Relaxed structures from a DFT study of interstitial H near the interface of SiO2 on Si(110)

They can include metastable forms and reference structures, such as a clean host or a free molecule. Learned potentials proposed many of the starting structures, and made any amorphous part.

A periodic cell (H7O73Si152, net moment 1 μB), relaxed in r2SCAN:
232
Lattice="10.8886 0 0 0 11.5491 0 -0.1241 0.8352 31.0585" pbc="T T T"
Si 1.558 4.104 0.514
Si 1.527 0.32 0.589
Si 7.958 2.166 0.609
Si 7.995 6.083 0.627
Si 2.758 9.874 0.635
Si 2.933 2.204 0.747
Si 2.897 6.053 0.665
Si 1.467 7.905 0.654
Si 6.66 0.217 0.818
Si 6.702 4.138 0.838
Si 6.722 8.037 0.844
Si 8.1 9.932 0.799
Si 9.548 2.215 2.405
Si 0.076 4.121 2.412
Si 9.566 6.037 2.426
Si 0.047 0.304 2.478
Si 0.03 7.963 2.54
Si 4.028 9.887 2.615
Si 9.578 9.913 2.609
Si 5.374 0.258 2.742
Si 4.096 6.045 2.686
Si 4.073 2.211 2.774
Si 5.425 4.122 2.769
Si 5.412 7.993 2.755
Si 8.234 2.216 4.416
Si 8.236 6.027 4.427
Si 1.318 0.289 4.499
Si 6.877 0.297 4.531
Si 1.306 4.13 4.468
Si 2.677 6.043 4.545
Si 1.323 7.963 4.529
Si 2.656 9.9 4.484
Si 8.21 9.903 4.539
Si 2.659 2.211 4.606
Si 6.859 4.123 4.586
Si 6.885 7.952 4.557
Si 4.317 9.904 6.117
Si -0.023 0.27 6.446
Si 5.505 0.327 6.427
Si 9.511 2.196 6.412
Si -0.025 4.126 6.422
Si 9.507 6.049 6.423
Si 5.5 7.925 6.442
Si 4.065 2.202 6.487
Si 5.445 4.123 6.481
Si 4.066 6.045 6.453
Si -0.025 7.971 6.465
Si 9.514 9.897 6.486
H 3.444 9.896 7.482
Si 1.282 0.317 8.417
Si 6.773 0.265 8.403
Si 2.708 2.194 8.409
Si 8.134 2.194 8.35
Si 1.337 4.117 8.358
Si 6.774 4.118 8.411
Si 2.711 6.039 8.388
Si 8.129 6.047 8.358
Si 1.278 7.909 8.432
Si 6.768 7.975 8.422
Si 8.135 9.892 8.4
Si 2.435 9.885 8.777
Si 10.822 0.285 10.336
Si 4.044 2.193 10.341
Si 9.466 2.205 10.298
Si -0.042 4.119 10.285
Si 5.409 4.115 10.335
Si 4.048 6.04 10.325
Si 9.462 6.029 10.305
Si 9.492 9.887 10.322
Si 5.403 11.816 10.324
Si 10.824 7.942 10.355
Si 5.405 7.965 10.351
Si 4.048 9.889 10.444
Si 2.662 2.189 12.249
Si 8.107 2.194 12.22
Si 1.313 4.123 12.216
Si 2.682 6.043 12.242
Si 8.11 6.035 12.229
Si 8.135 9.886 12.245
Si 6.766 11.801 12.245
Si 6.75 4.116 12.268
Si 1.316 7.965 12.278
Si 6.762 7.974 12.287
Si 2.676 9.892 12.341
Si 1.311 11.81 12.256
Si 4.045 2.17 14.148
Si 9.498 2.184 14.114
Si -0.045 4.113 14.139
Si 9.479 6.047 14.139
Si 5.38 4.102 14.18
Si 4.059 6.06 14.154
Si -0.041 7.963 14.213
Si 5.395 7.985 14.227
Si 9.481 9.881 14.181
Si -0.043 11.808 14.183
Si 5.398 11.811 14.165
Si 4.017 9.895 14.281
Si 8.192 2.191 16.048
Si 1.436 4.096 15.976
Si 8.057 6.039 16.007
Si 2.693 6.056 16.05
Si 2.746 2.153 16.089
Si 6.763 4.084 16.082
Si 8.063 9.896 16.067
Si 1.3 11.838 16.128
Si 6.767 11.845 16.073
Si 1.279 7.956 16.183
Si 6.693 7.977 16.204
Si 2.646 9.887 16.222
Si 9.481 5.928 17.83
Si 0.154 4.181 17.88
Si 4.097 2.17 18.033
Si 9.614 2.317 17.952
Si 5.431 4.101 18.038
Si 4.011 5.979 17.986
Si 10.662 7.949 18.032
Si 9.402 9.949 17.971
Si 5.44 11.789 18.018
Si -0.067 11.809 18.065
Si 5.273 7.93 18.168
Si 3.977 9.964 18.191
O 8.561 5.507 19.143
H 3.193 2.172 19.222
O 8.56 2.751 19.15
O 0.986 4.326 19.314
O 3.068 5.953 19.335
O 6.417 11.707 19.344
O 6.343 4.124 19.423
O 8.513 10.073 19.362
O 0.851 11.59 19.418
O 6.092 7.661 19.595
O 3.129 10.275 19.584
Si 7.931 4.131 19.729
Si 1.885 5.324 20.229
Si 0.264 7.913 20.318
Si 7.42 10.841 20.266
Si 1.758 10.649 20.38
O 1.008 6.549 20.816
O 1.05 9.255 20.783
H 9.826 7.945 20.962
Si 6.103 8.176 21.122
O 6.646 9.701 21.115
O 8.283 4.118 21.281
O 8.092 11.88 21.304
O 2.499 4.502 21.465
O 4.619 8.207 21.785
O 1.953 11.459 21.753
O 6.979 7.197 22.092
O 3.119 2.095 22.381
O 4.963 3.986 22.364
Si 3.368 3.686 22.528
Si 8.739 4.601 22.733
Si 7.713 0.835 22.794
O 6.622 2.018 22.789
O 9.196 6.163 22.796
Si 2.099 0.978 22.953
O 9.986 3.725 23.241
Si 8.106 7.271 23.272
O 0.729 1.698 23.426
Si 6.097 3.418 23.389
Si 4.446 8.333 23.392
O 8.419 8.866 23.435
O 9.05 1.28 23.558
O 7.384 4.378 23.615
O 7.029 11.171 23.581
O 3.2 9.269 23.767
Si 10.229 2.294 23.963
O 4.138 6.856 24.003
O 5.821 8.93 24.026
O 2.946 4.056 24.058
Si 7.233 9.711 24.192
O 2.694 11.771 24.26
H 0.361 9.212 24.625
O 0.783 10.074 24.616
O 5.355 3.272 24.832
O 7.839 6.851 24.836
Si 2.383 10.258 24.758
Si 3.907 3.798 25.347
Si 3.628 6.696 25.536
O 10.15 2.535 25.57
O 2.025 6.965 25.626
O 7.603 9.91 25.754
O 10.311 7.166 25.898
O 9.102 4.888 26.117
O 4.014 5.231 26.106
Si 8.833 6.482 26.065
H 6.723 0.71 26.279
O 3.27 2.676 26.303
O 2.86 10.01 26.292
O 4.389 7.846 26.366
Si 9.484 3.441 26.734
Si 0.826 7.028 26.704
Si 6.787 10.886 26.776
O 5.309 10.296 26.942
Si 4.084 9.279 27.057
O 8.142 2.802 27.388
O 8.165 7.044 27.421
O 1.383 1.293 27.568
O 0.9 5.734 27.642
Si 2.66 2.264 27.727
O 1.033 8.284 27.686
O 10.488 3.576 28.002
O 7.485 10.85 28.235
O 9.87 12.014 28.331
O 2.19 3.61 28.504
O 9.698 9.41 28.489
O 3.752 1.466 28.622
Si 0.813 4.453 28.599
O 3.878 8.904 28.621
O 7.384 4.955 28.689
Si 0.546 12.113 28.739
O 5.941 2.834 28.829
Si 7.462 3.356 28.751
Si 7.438 6.553 28.769
O 5.933 7.152 28.847
Si 0.371 9.167 28.848
O 1.119 10.604 28.915
Si 8.944 10.792 28.875
Si 4.787 8.002 29.62
Si 4.827 2.046 29.68
O 8.317 2.917 30.07
O 0.58 4.879 30.143
O 8.321 6.976 30.075
O 0.673 1.329 30.164
O 0.486 8.496 30.313
O 3.796 6.999 30.42
O 5.561 0.885 30.532
H 3.539 10.716 30.524
O 8.879 10.878 30.483
O 5.545 9.003 30.634
O 4.04 3.029 30.696
H 5.619 5.036 30.764

A periodic cell (H7O73Si152, charge -1), relaxed in r2SCAN:
232
Lattice="10.8886 0 0 0 11.5491 0 -0.1241 0.8352 31.0585" pbc="T T T"
Si 1.57 4.12 0.524
Si 1.538 0.333 0.598
Si 7.974 2.181 0.619
Si 8.013 6.098 0.634
Si 2.775 9.89 0.641
Si 2.911 6.067 0.673
Si 1.481 7.92 0.664
Si 6.673 0.235 0.827
Si 2.944 2.218 0.756
Si 6.718 4.154 0.848
Si 8.112 9.947 0.811
Si 6.737 8.051 0.853
Si 9.564 2.231 2.414
Si 0.091 4.137 2.419
Si 9.583 6.053 2.434
Si 0.061 0.318 2.486
Si 0.046 7.98 2.547
Si 4.042 9.9 2.622
Si 9.591 9.928 2.618
Si 5.387 0.273 2.749
Si 4.11 6.059 2.692
Si 4.085 2.226 2.781
Si 5.437 4.137 2.777
Si 5.424 8.008 2.76
Si 8.243 2.226 4.418
Si 8.242 6.039 4.431
Si 1.333 0.295 4.507
Si 6.885 0.309 4.541
Si 1.321 4.143 4.476
Si 1.336 7.981 4.535
Si 2.679 9.911 4.491
Si 8.217 9.913 4.545
Si 2.669 2.219 4.614
Si 6.871 4.136 4.592
Si 2.687 6.057 4.551
Si 6.888 7.965 4.569
Si 4.316 9.919 6.145
Si -0.012 0.274 6.447
Si 5.51 0.329 6.427
Si 9.52 2.2 6.415
Si -0.02 4.132 6.424
Si 9.512 6.055 6.427
Si 5.499 7.938 6.444
Si 4.074 2.205 6.495
Si 5.451 4.128 6.481
Si 4.076 6.052 6.459
Si -0.017 7.971 6.466
Si 9.524 9.901 6.49
H 3.424 9.904 7.494
Si 8.134 2.19 8.346
Si 1.281 0.306 8.424
Si 6.776 0.265 8.402
Si 2.7 2.183 8.404
Si 1.335 4.109 8.364
Si 6.776 4.114 8.412
Si 2.705 6.031 8.383
Si 8.125 6.043 8.357
Si 1.273 7.898 8.436
Si 6.766 7.971 8.424
Si 8.13 9.888 8.4
Si 2.393 9.867 8.826
Si 4.039 2.18 10.337
Si 9.458 2.196 10.299
Si 5.4 4.103 10.331
Si 10.836 4.107 10.283
Si 4.041 6.032 10.321
Si 9.451 6.02 10.309
Si 10.819 7.932 10.346
Si 5.4 7.956 10.345
Si 9.488 9.877 10.319
Si 5.401 11.802 10.317
Si 10.818 11.821 10.33
Si 4.04 9.879 10.44
Si 2.65 2.174 12.244
Si 8.09 2.182 12.216
Si 1.305 4.109 12.21
Si 2.669 6.031 12.236
Si 8.092 6.018 12.226
Si 8.122 9.87 12.236
Si 1.303 11.795 12.249
Si 6.756 11.788 12.242
Si 6.735 4.102 12.267
Si 1.31 7.957 12.266
Si 6.749 7.96 12.285
Si 2.669 9.882 12.326
Si 4.03 2.154 14.142
Si 9.486 2.17 14.107
Si -0.055 4.099 14.131
Si 4.046 6.047 14.15
Si 9.468 6.034 14.131
Si 5.364 4.087 14.176
Si -0.048 7.946 14.203
Si 5.381 7.973 14.226
Si 9.472 9.866 14.172
Si -0.051 11.794 14.174
Si 5.388 11.796 14.159
Si 4.002 9.884 14.279
Si 8.181 2.179 16.043
Si 1.424 4.083 15.971
Si 2.683 6.043 16.047
Si 8.047 6.027 16
Si 2.732 2.138 16.082
Si 6.752 4.072 16.075
Si 8.054 9.883 16.059
Si 1.29 11.822 16.122
Si 6.757 11.832 16.067
Si 1.268 7.943 16.176
Si 6.683 7.966 16.199
Si 2.635 9.872 16.223
Si 9.47 5.915 17.824
Si 9.604 2.305 17.945
Si 0.144 4.169 17.874
Si 4.087 2.159 18.024
Si 5.423 4.089 18.03
Si 4.003 5.968 17.981
Si 10.65 7.939 18.023
Si 9.391 9.941 17.963
Si 5.43 11.777 18.01
Si 10.815 11.798 18.057
Si 5.264 7.921 18.16
Si 3.963 9.953 18.187
O 8.553 5.495 19.143
H 3.19 2.161 19.22
O 8.556 2.737 19.154
O 0.974 4.317 19.314
O 3.066 5.939 19.338
O 6.401 11.698 19.346
O 6.333 4.109 19.42
O 8.507 10.069 19.36
O 0.839 11.584 19.419
O 6.082 7.655 19.594
O 3.127 10.273 19.591
Si 7.922 4.118 19.721
Si 1.875 5.317 20.223
Si 0.257 7.907 20.306
Si 7.412 10.836 20.259
Si 1.75 10.643 20.374
O 1.002 6.544 20.811
O 1.042 9.248 20.78
H 9.823 7.939 20.959
Si 6.098 8.173 21.117
O 6.645 9.696 21.118
O 8.269 4.108 21.278
O 8.084 11.877 21.301
O 2.484 4.497 21.467
O 4.616 8.208 21.788
O 1.94 11.452 21.753
O 6.971 7.193 22.093
O 3.11 2.091 22.382
O 4.953 3.982 22.361
Si 3.358 3.683 22.525
Si 8.73 4.597 22.724
Si 7.706 0.833 22.789
O 6.614 2.016 22.788
O 9.19 6.158 22.789
Si 2.089 0.973 22.949
O 9.977 3.723 23.236
Si 8.104 7.268 23.266
O 0.719 1.694 23.426
Si 6.09 3.418 23.384
Si 4.448 8.334 23.393
O 8.418 8.864 23.427
O 9.04 1.28 23.557
O 7.377 4.378 23.611
O 7.023 11.17 23.578
O 3.203 9.271 23.771
Si 10.221 2.294 23.962
O 4.138 6.857 24.005
O 5.822 8.928 24.029
O 2.941 4.055 24.057
Si 7.235 9.709 24.188
O 2.687 11.771 24.259
H 0.367 9.203 24.646
O 0.786 10.066 24.628
O 5.351 3.274 24.828
O 7.845 6.852 24.833
Si 2.386 10.258 24.763
Si 3.904 3.799 25.345
Si 3.629 6.699 25.538
O 10.145 2.538 25.569
O 2.027 6.971 25.627
O 7.617 9.91 25.746
O 10.316 7.175 25.897
O 9.111 4.895 26.116
O 4.012 5.232 26.103
Si 8.838 6.489 26.066
H 6.738 0.711 26.271
O 3.273 2.677 26.301
O 2.871 10.016 26.294
O 4.392 7.848 26.368
Si 9.489 3.447 26.738
Si 0.829 7.037 26.709
Si 6.802 10.887 26.771
O 5.323 10.297 26.929
Si 4.095 9.284 27.059
O 8.148 2.811 27.393
O 8.171 7.055 27.419
O 1.391 1.302 27.571
O 0.901 5.743 27.643
Si 2.669 2.272 27.732
O 1.038 8.294 27.686
O 10.499 3.583 27.999
O 7.498 10.853 28.228
O 9.88 12.022 28.332
O 2.2 3.624 28.498
O 9.709 9.419 28.493
O 3.765 1.479 28.622
Si 0.82 4.462 28.605
O 3.895 8.917 28.623
O 7.394 4.968 28.679
Si 0.555 12.122 28.745
O 5.947 2.85 28.827
Si 7.469 3.37 28.758
Si 7.447 6.565 28.774
O 5.942 7.165 28.844
Si 0.382 9.176 28.855
O 1.13 10.614 28.909
Si 8.954 10.801 28.881
Si 4.801 8.015 29.628
Si 4.837 2.061 29.687
O 8.326 2.934 30.072
O 0.592 4.888 30.145
O 8.332 6.987 30.074
O 0.684 1.339 30.166
O 0.503 8.508 30.315
O 3.806 7.014 30.421
O 5.578 0.903 30.533
H 3.541 10.738 30.517
O 8.883 10.892 30.484
O 5.566 9.017 30.632
O 4.045 3.046 30.693
H 5.643 5.05 30.767

A periodic cell (H7O73Si152, charge -1), relaxed in r2SCAN:
232
Lattice="10.8886 0 0 0 11.5491 0 -0.1241 0.8352 31.0585" pbc="T T T"
Si 1.53 4.098 0.537
Si 1.505 0.317 0.614
Si 7.929 2.16 0.627
Si 7.965 6.084 0.643
Si 2.873 6.048 0.686
Si 1.442 7.9 0.679
Si 2.731 9.87 0.708
Si 6.633 0.209 0.836
Si 2.913 2.2 0.769
Si 6.677 4.135 0.847
Si 8.079 9.928 0.812
Si 6.692 8.041 0.85
Si 9.504 2.2 2.43
Si 0.034 4.11 2.43
Si 0.015 0.301 2.49
Si 9.526 6.036 2.45
Si -0.001 7.955 2.555
Si 9.548 9.908 2.626
Si 4.078 6.042 2.7
Si 3.994 9.887 2.698
Si 5.353 0.248 2.766
Si 4.061 2.209 2.788
Si 5.409 4.12 2.783
Si 5.388 7.998 2.76
Si 1.303 0.291 4.496
Si 8.192 2.194 4.453
Si 1.286 4.124 4.472
Si 8.205 6.035 4.463
Si 1.307 7.964 4.531
Si 6.823 0.27 4.58
Si 2.647 2.21 4.617
Si 6.843 4.119 4.601
Si 2.652 6.036 4.552
Si 6.839 7.955 4.576
Si 2.637 9.905 4.586
Si 8.186 9.895 4.564
Si -0.02 0.288 6.445
Si 9.506 2.207 6.425
Si 10.846 4.142 6.426
Si 4.059 6.018 6.443
Si 5.402 7.94 6.427
Si 5.435 0.262 6.486
Si 4.074 2.193 6.494
Si 5.445 4.114 6.5
Si 9.476 6.058 6.462
Si -0.027 7.956 6.467
Si 4.067 9.884 6.471
Si 9.542 9.902 6.483
Si 1.353 0.265 8.375
Si 6.794 0.279 8.402
Si 2.707 2.196 8.406
Si 8.125 2.226 8.351
Si 1.342 4.123 8.353
Si 6.809 4.179 8.409
Si 2.715 6.043 8.385
Si 8.047 6.193 8.357
Si 1.349 7.968 8.388
Si 6.583 8.251 8.418
H 5.6 9.619 8.428
Si 2.716 9.886 8.403
Si 8.199 9.943 8.399
Si 9.477 6.065 10.239
Si -0.011 0.285 10.307
Si 4.069 2.188 10.328
Si 9.508 2.207 10.264
Si -0.037 4.144 10.272
Si 5.428 4.114 10.317
Si 4.059 6.025 10.33
Si -0.012 7.961 10.318
Si 4.07 9.882 10.337
Si 9.542 9.899 10.315
Si 5.425 11.807 10.317
Si 5.394 7.946 10.412
Si 2.684 2.202 12.235
Si 8.146 2.191 12.193
Si 1.322 4.128 12.205
Si 6.792 4.122 12.234
Si 2.691 6.044 12.235
Si 8.158 6.047 12.197
Si 8.159 9.889 12.227
Si 1.334 11.823 12.245
Si 6.791 11.809 12.229
Si 1.339 7.975 12.258
Si 6.792 7.966 12.296
Si 2.696 9.906 12.264
Si 4.073 2.181 14.129
Si 9.515 2.189 14.103
Si -0.028 4.116 14.131
Si 4.086 6.065 14.135
Si 9.502 6.053 14.122
Si 5.421 11.816 14.146
Si 5.416 4.11 14.152
Si -0.02 7.97 14.19
Si 5.419 7.994 14.221
Si 4.034 9.902 14.22
Si 9.498 9.886 14.167
Si -0.026 11.815 14.168
Si 8.205 2.196 16.033
Si 1.459 4.1 15.96
Si 8.074 6.05 15.991
Si 2.717 6.06 16.032
Si 2.772 2.159 16.071
Si 6.782 4.093 16.063
Si 8.08 9.902 16.056
Si 1.322 11.844 16.11
Si 6.781 11.849 16.062
Si 1.302 7.964 16.157
Si 6.706 7.986 16.203
Si 2.672 9.895 16.178
Si 9.5 5.935 17.812
Si 9.63 2.325 17.932
Si 0.171 4.187 17.859
Si 4.118 2.177 18.017
Si 5.453 4.107 18.017
Si 4.026 5.981 17.972
Si 10.683 7.958 18.009
Si 9.417 9.958 17.959
Si -0.049 11.818 18.044
Si 5.456 11.792 18.005
Si 5.285 7.934 18.161
Si 3.988 9.97 18.165
O 8.59 2.757 19.148
O 8.592 5.514 19.138
H 3.217 2.183 19.21
O 0.992 4.331 19.304
O 3.089 5.944 19.329
O 6.425 11.703 19.341
O 6.367 4.132 19.404
O 8.534 10.082 19.358
O 0.854 11.606 19.412
O 6.091 7.659 19.599
O 3.129 10.281 19.558
Si 7.953 4.138 19.714
Si 1.895 5.328 20.213
Si 0.276 7.919 20.294
Si 7.432 10.84 20.257
Si 1.764 10.656 20.36
O 1.025 6.559 20.799
O 1.056 9.263 20.77
H 9.841 7.944 20.946
Si 6.106 8.179 21.121
O 6.663 9.698 21.113
O 8.285 4.126 21.274
O 8.093 11.881 21.305
O 2.494 4.507 21.461
O 1.957 11.459 21.743
O 4.622 8.219 21.788
O 6.973 7.197 22.1
O 3.107 2.098 22.379
O 4.955 3.984 22.36
Si 3.359 3.689 22.522
Si 8.734 4.601 22.728
Si 7.706 0.833 22.792
O 6.613 2.014 22.788
O 9.191 6.162 22.804
Si 2.089 0.977 22.945
O 9.977 3.723 23.242
Si 8.099 7.269 23.279
O 0.716 1.692 23.425
Si 6.089 3.417 23.384
Si 4.442 8.336 23.393
O 8.414 8.863 23.445
O 9.038 1.28 23.564
O 7.377 4.375 23.608
O 7.021 11.168 23.579
O 3.196 9.273 23.767
Si 10.219 2.293 23.967
O 4.122 6.859 23.999
O 5.815 8.929 24.035
O 2.938 4.057 24.053
Si 7.227 9.711 24.198
O 2.685 11.773 24.254
H 0.356 9.213 24.649
O 0.778 10.074 24.617
O 5.345 3.273 24.828
O 7.827 6.846 24.841
Si 2.378 10.262 24.759
Si 3.896 3.797 25.344
Si 3.611 6.696 25.533
O 10.134 2.536 25.574
O 2.007 6.961 25.627
O 7.598 9.915 25.758
O 10.293 7.163 25.908
O 9.085 4.884 26.125
O 4.001 5.231 26.1
Si 8.814 6.478 26.078
H 6.702 0.706 26.282
O 3.259 2.675 26.298
O 2.857 10.016 26.291
O 4.373 7.846 26.361
Si 9.469 3.437 26.745
Si 0.81 7.027 26.712
Si 6.778 10.885 26.785
O 5.306 10.283 26.953
Si 4.072 9.275 27.063
O 8.13 2.796 27.401
O 8.14 7.041 27.429
O 1.373 1.294 27.569
O 0.884 5.733 27.647
Si 2.651 2.265 27.727
O 1.021 8.286 27.686
O 10.479 3.574 28.005
O 7.483 10.856 28.237
O 9.867 12.015 28.344
O 2.182 3.615 28.495
O 9.694 9.413 28.496
O 3.745 1.467 28.617
Si 0.802 4.452 28.608
O 3.856 8.893 28.621
O 7.375 4.949 28.691
Si 0.545 12.112 28.748
O 5.924 2.833 28.839
Si 7.447 3.35 28.768
Si 7.412 6.547 28.782
O 5.901 7.134 28.846
Si 0.367 9.168 28.856
O 1.12 10.603 28.909
Si 8.938 10.794 28.89
Si 4.762 7.991 29.627
Si 4.807 2.045 29.692
O 8.298 2.91 30.085
O 0.57 4.873 30.148
O 8.29 6.979 30.084
O 0.68 1.325 30.169
O 0.485 8.499 30.316
O 3.764 6.998 30.429
O 5.537 0.883 30.542
O 8.863 10.877 30.494
O 5.533 8.999 30.62
H 3.538 10.703 30.614
O 4.006 3.026 30.695
H 5.596 5.031 30.77

A periodic cell (H7O73Si152, charge -1), relaxed in r2SCAN:
232
Lattice="10.8886 0 0 0 11.5491 0 -0.1241 0.8352 31.0585" pbc="T T T"
Si 1.522 4.099 0.544
Si 1.499 0.314 0.623
Si 7.917 2.16 0.627
Si 2.867 6.05 0.685
Si 7.957 6.083 0.654
Si 1.432 7.899 0.686
Si 2.726 9.866 0.708
Si 6.625 0.206 0.834
Si 2.903 2.2 0.772
Si 6.666 4.135 0.85
Si 8.062 9.918 0.824
Si 6.677 8.03 0.897
Si 9.497 2.199 2.423
Si 0.018 4.113 2.431
Si 0 0.297 2.488
Si 9.507 6.038 2.467
Si 10.872 7.958 2.558
Si 9.528 9.908 2.639
Si 4.079 6.05 2.694
Si 4.002 9.872 2.689
Si 5.345 0.245 2.764
Si 4.055 2.206 2.789
Si 5.398 4.121 2.786
Si 5.404 7.991 2.835
Si 8.182 2.194 4.44
Si 1.283 0.289 4.496
Si 1.275 4.117 4.464
Si 2.64 6.028 4.533
Si 8.153 6.081 4.463
Si 1.298 7.964 4.532
Si 6.826 0.263 4.571
Si 2.635 2.206 4.615
Si 6.846 4.126 4.59
Si 2.625 9.911 4.557
Si 8.15 9.861 4.564
Si 6.748 7.968 4.747
Si 9.495 2.194 6.41
Si 10.846 4.12 6.423
Si 4.025 5.984 6.429
Si 9.497 6.044 6.411
Si 4.022 9.956 6.445
Si 5.423 0.287 6.462
Si 10.854 0.278 6.451
Si 4.055 2.201 6.495
Si 5.432 4.109 6.472
Si 10.848 7.967 6.47
Si 9.508 9.902 6.474
Si 5.219 7.969 6.779
H 4.231 7.963 8.136
Si 8.127 2.198 8.346
Si 1.336 0.273 8.383
Si 6.771 0.268 8.395
Si 2.687 2.203 8.405
Si 1.329 4.129 8.358
Si 6.775 4.129 8.401
Si 2.706 6.047 8.37
Si 8.158 6.043 8.356
Si 1.35 7.971 8.376
Si 2.704 9.9 8.39
Si 8.16 9.907 8.399
Si 6.839 7.975 8.458
Si -0.027 0.283 10.307
Si 4.055 2.199 10.32
Si 9.49 2.196 10.276
Si -0.032 4.116 10.28
Si 5.414 4.125 10.325
Si 9.51 6.046 10.282
Si 4.063 6.053 10.297
Si -0.015 7.972 10.304
Si 5.427 7.974 10.339
Si 4.06 9.892 10.323
Si 9.519 9.902 10.316
Si 5.41 11.819 10.32
Si 2.685 2.2 12.234
Si 8.133 2.195 12.201
Si 1.333 4.13 12.205
Si 6.786 4.129 12.237
Si 2.704 6.051 12.218
Si 8.143 6.059 12.205
Si 1.34 7.976 12.247
Si 8.156 9.893 12.236
Si 1.334 11.818 12.235
Si 6.785 11.808 12.229
Si 6.777 7.985 12.279
Si 2.705 9.901 12.259
Si 4.072 2.183 14.129
Si 9.519 2.192 14.099
Si -0.026 4.122 14.127
Si 4.081 6.072 14.132
Si 9.5 6.06 14.122
Si 5.418 11.819 14.147
Si 5.41 4.116 14.153
Si -0.018 7.976 14.185
Si 5.421 7.994 14.217
Si 4.036 9.901 14.22
Si 9.5 9.892 14.169
Si -0.02 11.816 14.165
Si 8.207 2.199 16.031
Si 1.456 4.104 15.961
Si 2.714 6.064 16.03
Si 8.075 6.053 15.993
Si 2.77 2.163 16.071
Si 6.784 4.096 16.06
Si 8.081 9.905 16.057
Si 1.322 11.848 16.11
Si 6.781 11.852 16.06
Si 1.3 7.967 16.156
Si 6.705 7.988 16.201
Si 2.67 9.898 16.177
Si 9.499 5.938 17.815
Si 9.628 2.328 17.933
Si 0.17 4.19 17.86
Si 4.119 2.18 18.016
Si 5.454 4.11 18.014
Si 4.025 5.983 17.969
Si 10.681 7.962 18.009
Si 9.416 9.962 17.961
Si -0.05 11.822 18.045
Si 5.456 11.794 18.005
Si 5.283 7.936 18.162
Si 3.987 9.973 18.165
O 8.589 2.761 19.149
O 8.593 5.517 19.141
H 3.219 2.188 19.21
O 0.992 4.333 19.304
O 3.09 5.942 19.326
O 6.425 11.706 19.34
O 6.365 4.136 19.401
O 8.534 10.086 19.361
O 0.854 11.611 19.412
O 6.084 7.66 19.601
O 3.127 10.286 19.556
Si 7.951 4.142 19.716
Si 1.896 5.329 20.213
Si 0.276 7.922 20.294
Si 7.429 10.842 20.259
Si 1.762 10.661 20.361
O 1.028 6.563 20.797
O 1.054 9.267 20.767
H 9.84 7.943 20.944
Si 6.102 8.18 21.125
O 6.658 9.699 21.111
O 8.276 4.128 21.277
O 8.088 11.883 21.308
O 2.492 4.51 21.462
O 1.953 11.461 21.744
O 4.62 8.22 21.796
O 6.972 7.198 22.1
O 3.098 2.1 22.382
O 4.95 3.983 22.364
Si 3.354 3.691 22.526
Si 8.727 4.6 22.733
Si 7.7 0.832 22.797
O 6.607 2.014 22.794
O 9.186 6.161 22.808
Si 2.083 0.978 22.949
O 9.969 3.719 23.243
Si 8.097 7.27 23.283
O 0.708 1.69 23.43
Si 6.081 3.416 23.391
Si 4.442 8.336 23.403
O 8.414 8.864 23.444
O 9.031 1.277 23.57
O 7.37 4.375 23.612
O 7.014 11.165 23.579
O 3.199 9.278 23.776
Si 10.211 2.292 23.973
O 4.12 6.861 24.01
O 5.818 8.924 24.042
O 2.931 4.06 24.056
Si 7.228 9.71 24.201
O 2.681 11.775 24.257
O 0.778 10.075 24.617
H 0.352 9.217 24.675
O 5.335 3.272 24.833
O 7.824 6.851 24.846
Si 2.377 10.264 24.766
Si 3.886 3.796 25.35
Si 3.604 6.697 25.543
O 10.125 2.539 25.579
O 2 6.959 25.631
O 7.607 9.917 25.758
O 10.287 7.172 25.917
O 9.082 4.891 26.129
O 3.994 5.23 26.106
Si 8.809 6.485 26.086
H 6.717 0.708 26.292
O 3.244 2.675 26.3
O 2.852 10.02 26.299
O 4.361 7.845 26.377
Si 9.461 3.443 26.75
Si 0.805 7.029 26.719
Si 6.783 10.883 26.787
O 5.305 10.287 26.931
Si 4.072 9.282 27.07
O 8.117 2.807 27.403
O 8.132 7.045 27.436
O 1.357 1.296 27.576
Si 2.638 2.264 27.731
O 0.874 5.736 27.654
O 1.024 8.288 27.691
O 10.469 3.577 28.011
O 7.474 10.839 28.244
O 9.853 12.01 28.36
O 2.172 3.616 28.498
O 9.691 9.408 28.497
O 3.734 1.468 28.617
Si 0.793 4.454 28.615
O 3.869 8.921 28.634
O 7.357 4.958 28.696
O 5.912 2.837 28.84
Si 7.433 3.359 28.77
Si 7.406 6.556 28.793
Si 0.532 12.111 28.758
O 5.9 7.157 28.863
Si 0.364 9.167 28.862
O 1.112 10.604 28.915
Si 8.929 10.782 28.901
Si 4.752 8.001 29.646
Si 4.797 2.046 29.693
O 8.286 2.916 30.084
O 8.285 6.983 30.095
O 0.671 1.324 30.179
O 0.562 4.873 30.155
O 0.479 8.496 30.32
O 3.736 6.996 30.409
O 5.528 0.883 30.54
O 8.848 10.853 30.504
H 3.519 10.704 30.605
O 3.995 3.025 30.698
O 5.5 8.986 30.678
H 5.583 5.036 30.775
